Relaxed surfaces of ZrS2Br2 (P-1)

Miller indices refer to the conventional cell with roughly a = 6.6 Å, b = 6.9 Å, c = 7.1 Å, alpha = 89.2°, beta = 67.5°, gamma = 118.6°. A slab's termination, or an adsorbate's site, needn't be the most stable one. Unless it was free, the lattice is the bulk crystal's, which may come from another functional.

A (001) slab (8 Br, 8 S and 4 Zr atoms), relaxed in r2SCAN+rVV10:
20
Lattice="6.6376 0 0 3.31 5.968 0 0 0 25.254" pbc="T T F"
S 2.46 1.731 7.359
Br 4.77 4.201 7.728
Br 8.084 5.244 7.734
S 7.455 1.736 8.598
Zr 2.63 3.422 9.347
Zr 2.629 0.053 9.358
S 4.445 1.737 10.111
Br 7.11 4.184 10.965
Br 3.781 5.253 10.962
S 2.801 1.751 11.349
S 5.117 3.432 13.905
Br 0.808 0.999 14.289
Br 7.447 5.898 14.292
S 3.473 3.445 15.143
Zr 5.288 1.761 15.907
Zr 5.289 5.129 15.896
S 7.101 3.447 16.656
Br 3.148 0.981 17.526
Br 9.782 5.906 17.52
S 5.458 3.451 17.895

A (001) slab (12 Br, 12 S and 6 Zr atoms), relaxed in r2SCAN+rVV10 with the first 10 atoms held:
30
Lattice="6.6376 0 0 3.31 5.968 0 0 0 31.5602" pbc="T T F"
S 5.133 3.429 13.806
Br 0.789 1.013 14.203
Br 7.443 5.906 14.204
S 3.477 3.456 15.009
Zr 5.273 1.781 15.795
Zr 5.285 5.129 15.765
S 7.08 3.454 16.551
Br 3.114 1.005 17.356
Br 9.768 5.897 17.357
S 5.425 3.482 17.754
S 2.46 1.738 7.287
Br 4.77 4.208 7.657
Br 8.084 5.252 7.663
S 7.453 1.742 8.523
Zr 2.628 0.06 9.286
Zr 2.629 3.428 9.275
S 4.443 1.744 10.043
Br 7.108 4.191 10.89
Br 3.778 5.259 10.89
S 2.797 1.757 11.278
S 7.761 5.153 20.282
Br 6.779 1.652 20.67
Br 3.449 2.719 20.67
S 6.115 5.166 21.517
Zr 4.62 0.882 22.274
Zr 7.928 3.482 22.285
S 3.105 5.168 23.037
Br 2.474 1.658 23.898
Br 5.788 2.703 23.903
S 8.098 5.172 24.273
